Relaxed structures: CdCl2 on PtSTe

In the stack, the two sheets are strained by up to about 3% to share a cell.

The stack (Cd7Cl14Pt7S7Te7), relaxed in r2SCAN+rVV10:
42
Lattice="10.0336 0 0 -5.0168 8.6894 0 0 0 23.1882" pbc="T T F"
S 4.298 0.827 7.02
S 0.718 2.071 7.021
S 7.17 3.308 7.02
S 3.584 4.555 7.021
S 0 5.792 7.022
S -3.583 7.033 7.02
S 2.864 8.275 7.021
Pt 10.033 0 8.209
Pt 6.45 1.242 8.211
Pt 2.868 2.484 8.211
Pt -0.715 3.723 8.215
Pt 5.734 4.964 8.21
Pt 2.149 6.208 8.214
Pt -1.434 7.447 8.213
Te 2.148 0.419 9.622
Te 8.594 1.652 9.628
Te 5.019 2.896 9.633
Te 1.434 4.137 9.635
Te -2.148 5.38 9.63
Te 4.304 6.616 9.622
Te 0.716 7.864 9.633
Cl 6.045 1 13.259
Cl -0.4 2.242 13.268
Cl 3.177 3.478 13.26
Cl 6.753 4.72 13.266
Cl 0.309 5.962 13.261
Cl 3.89 7.211 13.276
Cl -2.554 8.438 13.277
Cd 0.311 0.171 14.744
Cd 3.894 1.413 14.74
Cd 7.476 2.652 14.74
Cd 1.028 3.894 14.738
Cd 4.608 5.134 14.742
Cd -1.84 6.375 14.742
Cd 1.742 7.619 14.741
Cl 8.194 0.586 16.202
Cl 1.744 1.825 16.202
Cl 5.326 3.066 16.202
Cl -1.123 4.308 16.201
Cl 2.46 5.548 16.202
Cl 6.042 6.79 16.203
Cl -0.404 8.032 16.201
